Relaxed structures: ZrSeS on PtSSe

In the stack, the two sheets are strained by up to about 3% to share a cell.

The stack (Pt13S25Se25Zr12), relaxed in r2SCAN+rVV10:
75
Lattice="12.9717 0 0 -6.4858 11.2338 0 0 0 22.9699" pbc="T T F"
S 7.484 0.287 6.995
S 3.992 1.154 6.996
S 0.499 2.015 6.996
S 9.977 2.88 6.996
S 6.486 3.745 6.994
S 2.993 4.609 6.996
S -0.498 5.473 6.997
S 8.981 6.338 6.996
S 5.489 7.2 6.996
S 1.994 8.066 6.997
S -1.497 8.928 6.997
S -4.99 9.794 6.996
S 4.49 10.658 6.996
Pt 0 0 8.221
Pt 9.479 0.863 8.224
Pt 5.987 1.728 8.224
Pt 2.494 2.594 8.224
Pt -0.998 3.457 8.224
Pt 8.482 4.321 8.224
Pt 4.989 5.185 8.224
Pt 1.497 6.049 8.225
Pt -1.995 6.913 8.224
Pt 7.484 7.777 8.222
Pt 3.99 8.641 8.223
Pt 0.499 9.505 8.224
Pt -2.993 10.37 8.222
Se 1.993 0.578 9.576
Se 11.472 1.438 9.579
Se 7.982 2.303 9.586
Se 4.49 3.17 9.584
Se 0.995 4.033 9.583
Se -2.495 4.896 9.585
Se 6.989 5.76 9.582
Se 3.495 6.623 9.583
Se 0.001 7.49 9.585
Se -3.49 8.357 9.578
Se 5.988 9.216 9.574
Se 2.494 10.079 9.582
Se -0.999 10.949 9.583
S 2.475 0.168 12.972
S 8.958 0.174 12.965
S -0.768 2.044 12.968
S 5.717 2.041 12.961
S 2.474 3.915 12.964
S 8.956 3.915 12.962
S -0.771 5.786 12.962
S 5.712 5.787 12.965
S -4.016 7.656 12.969
S 2.471 7.661 12.963
S -0.771 9.53 12.964
S 5.713 9.534 12.974
Zr 0.31 0.17 14.352
Zr 6.796 0.171 14.351
Zr 3.553 2.042 14.352
Zr 10.039 2.042 14.352
Zr 0.31 3.914 14.352
Zr 6.796 3.915 14.352
Zr -2.933 5.787 14.352
Zr 3.554 5.787 14.351
Zr 0.31 7.659 14.351
Zr 6.796 7.659 14.352
Zr -2.933 9.532 14.352
Zr 3.553 9.532 14.352
Se 4.635 0.17 15.967
Se 11.119 0.171 15.967
Se 1.391 2.043 15.967
Se 7.877 2.043 15.967
Se -1.852 3.915 15.967
Se 4.634 3.914 15.967
Se 1.391 5.787 15.966
Se 7.876 5.786 15.967
Se -1.852 7.659 15.967
Se 4.633 7.659 15.967
Se -5.095 9.531 15.967
Se 1.391 9.531 15.967
